Relaxed structures from a DFT study of these cases:
- bulk wurtzite AlN; stress-free
- bulk hcp Re; stress-free
- a shorted capacitor of wurtzite AlN (0001) between Re(0001) electrodes; 8 cation planes thick, hcp Re strained to fit the film, abrupt single-domain model

They can include metastable forms, forms that only their symmetry keeps from distorting, and reference structures, such as a clean host or a free molecule. Many lattices were held, and may come from another functional. Learned potentials proposed many of the starting structures, and made any amorphous part.

A periodic stack of film and electrode (24 Al, 24 N and 24 Re atoms), relaxed in r2SCAN+rVV10 with its third lattice vector free:
72
Lattice="0 5.3705 0 -4.651 2.6853 0 3.6015 -0.2537 33.8617" pbc="T T T"
Al -0.025 0.037 0.012
Al -1.582 2.711 -0.002
Al -3.152 5.421 0.098
N -1.601 2.709 1.91
N -0.035 5.426 1.916
N -3.125 5.402 1.971
Al -3.135 3.609 2.532
Al -0.046 3.621 2.497
Al -1.58 6.307 2.536
N -3.14 3.613 4.422
N -0.045 3.621 4.402
N -1.586 6.306 4.424
Al -1.587 2.725 5.013
Al -3.144 5.41 4.999
Al -0.04 5.405 5.011
N -1.59 2.724 6.904
N -3.143 5.409 6.896
N -0.041 5.406 6.903
Al -3.142 3.619 7.491
Al -0.04 3.617 7.495
Al -1.592 6.302 7.49
N -3.141 3.619 9.384
N -0.04 3.618 9.386
N -1.591 6.304 9.384
Al -1.591 2.724 9.975
Al -3.14 5.409 9.975
Al -0.04 5.409 9.974
N -1.59 2.723 11.868
N -3.139 5.409 11.868
N -0.039 5.408 11.867
Al -3.141 3.619 12.458
Al -0.038 3.617 12.457
Al -1.588 6.304 12.458
N 1.51 0.933 14.352
N -0.037 3.613 14.351
N -1.585 6.303 14.351
Al -1.592 2.723 14.942
Al 1.518 2.725 14.944
Al -0.037 5.401 14.943
N -1.597 2.727 16.838
N 1.526 2.729 16.843
N -0.034 5.395 16.84
Al 1.492 0.945 17.474
Al -0.038 3.588 17.469
Al -1.559 6.316 17.472
Re -0.055 1.844 20.014
Re -2.33 3.152 20.037
Re -0.05 4.593 20.015
Re -2.432 5.838 20.018
Re 1.492 1.81 22.174
Re -0.805 3.195 22.177
Re 1.495 4.526 22.182
Re -0.855 5.881 22.169
Re 2.299 0.492 24.519
Re -0.033 1.834 24.53
Re 2.285 3.177 24.527
Re -0.035 4.528 24.524
Re 1.518 1.831 26.728
Re -0.802 3.18 26.726
Re 1.514 4.523 26.689
Re -0.816 5.858 26.717
Re 2.29 0.484 29.04
Re -0.044 1.839 29.009
Re 2.283 3.198 29.078
Re -0.024 4.553 29.098
Re 1.54 1.741 31.083
Re -0.731 3.201 31.108
Re -0.877 5.923 31.267
Re 1.438 4.506 31.441
N 1.987 6.008 33.248
N 0.478 3.41 33.268
N -1.068 6.04 33.443
